Relaxed structures from a DFT study of perovskite CaTiO3 with 1 Ge for Ti in 8 formula units; stress-free

They can include metastable forms, forms that only their symmetry keeps from distorting, and reference structures, such as a clean host or a free molecule. Many lattices were held, and may come from another functional. Learned potentials proposed many of the starting structures, and made any amorphous part.

A crystal, started in the perovskite structure (Ca8GeTi7O24), relaxed in PBEsol with the lattice free:
{"group": "P-1", "cell": {"a": 7.573, "b": 7.596, "c": 7.599, "alpha": 89.01, "beta": 89.98, "gamma": 89.95}, "sites": [["Ca", "2i", 0.2497, 0.7339, 0.2242], ["Ca", "2i", 0.2503, 0.2235, 0.2353], ["Ca", "2i", 0.2509, 0.724, 0.7318], ["Ca", "2i", 0.2521, 0.2314, 0.7238], ["Ge", "1f", 0.5, 0, 0.5], ["O", "2i", 0.0375, 0.958, 0.2506], ["O", "2i", 0.0377, 0.25, 0.4572], ["O", "2i", 0.043, 0.4577, 0.7502], ["O", "2i", 0.0431, 0.7504, 0.9586], ["O", "2i", 0.2501, 0.4693, 0.0511], ["O", "2i", 0.2503, 0.0504, 0.9739], ["O", "2i", 0.2504, 0.5459, 0.4681], ["O", "2i", 0.254, 0.9714, 0.546], ["O", "2i", 0.4564, 0.7507, 0.9623], ["O", "2i", 0.4569, 0.4618, 0.75], ["O", "2i", 0.4607, 0.2463, 0.4603], ["O", "2i", 0.4608, 0.9603, 0.2542], ["Ti", "1a", 0, 0, 0], ["Ti", "1b", 0, 0, 0.5], ["Ti", "1c", 0, 0.5, 0], ["Ti", "1d", 0.5, 0, 0], ["Ti", "1e", 0.5, 0.5, 0], ["Ti", "1g", 0, 0.5, 0.5], ["Ti", "1h", 0.5, 0.5, 0.5]]}

A crystal, started in the perovskite structure (Ca8GeTi7O24), relaxed in r2SCAN+rVV10 with the lattice free:
{"group": "P-1", "cell": {"a": 7.584, "b": 7.601, "c": 7.604, "alpha": 89.17, "beta": 89.98, "gamma": 89.95}, "sites": [["Ca", "2i", 0.25, 0.7349, 0.2261], ["Ca", "2i", 0.2508, 0.2249, 0.2365], ["Ca", "2i", 0.2511, 0.7262, 0.7321], ["Ca", "2i", 0.2523, 0.232, 0.7251], ["Ge", "1f", 0.5, 0, 0.5], ["O", "2i", 0.0361, 0.9582, 0.2507], ["O", "2i", 0.0363, 0.25, 0.4574], ["O", "2i", 0.0421, 0.458, 0.7501], ["O", "2i", 0.0422, 0.7504, 0.9588], ["O", "2i", 0.2502, 0.4695, 0.0499], ["O", "2i", 0.2504, 0.049, 0.9745], ["O", "2i", 0.2504, 0.544, 0.4681], ["O", "2i", 0.2545, 0.9721, 0.5434], ["O", "2i", 0.4574, 0.7508, 0.9628], ["O", "2i", 0.4579, 0.4624, 0.75], ["O", "2i", 0.4626, 0.9612, 0.2547], ["O", "2i", 0.4626, 0.2458, 0.4613], ["Ti", "1a", 0, 0, 0], ["Ti", "1b", 0, 0, 0.5], ["Ti", "1c", 0, 0.5, 0], ["Ti", "1d", 0.5, 0, 0], ["Ti", "1e", 0.5, 0.5, 0], ["Ti", "1g", 0, 0.5, 0.5], ["Ti", "1h", 0.5, 0.5, 0.5]]}

A crystal, started in the perovskite structure (Ca8GeTi7O24), relaxed in LDA with the lattice free:
{"group": "P-1", "cell": {"a": 7.498, "b": 7.523, "c": 7.527, "alpha": 88.9, "beta": 89.98, "gamma": 89.95}, "sites": [["Ca", "2i", 0.2497, 0.7331, 0.2225], ["Ca", "2i", 0.2503, 0.2219, 0.2345], ["Ca", "2i", 0.2507, 0.7223, 0.7307], ["Ca", "2i", 0.2519, 0.2305, 0.7222], ["Ge", "1f", 0.5, 0, 0.5], ["O", "2i", 0.0385, 0.9566, 0.2507], ["O", "2i", 0.0388, 0.2502, 0.4557], ["O", "2i", 0.0444, 0.4564, 0.7503], ["O", "2i", 0.0445, 0.7504, 0.9573], ["O", "2i", 0.2501, 0.4685, 0.0529], ["O", "2i", 0.2502, 0.0523, 0.9733], ["O", "2i", 0.2504, 0.5475, 0.4672], ["O", "2i", 0.2541, 0.9708, 0.5469], ["O", "2i", 0.4549, 0.7508, 0.961], ["O", "2i", 0.4555, 0.4606, 0.7502], ["O", "2i", 0.4598, 0.2464, 0.4593], ["O", "2i", 0.46, 0.9593, 0.2543], ["Ti", "1a", 0, 0, 0], ["Ti", "1b", 0, 0, 0.5], ["Ti", "1c", 0, 0.5, 0], ["Ti", "1d", 0.5, 0, 0], ["Ti", "1e", 0.5, 0.5, 0], ["Ti", "1g", 0, 0.5, 0.5], ["Ti", "1h", 0.5, 0.5, 0.5]]}
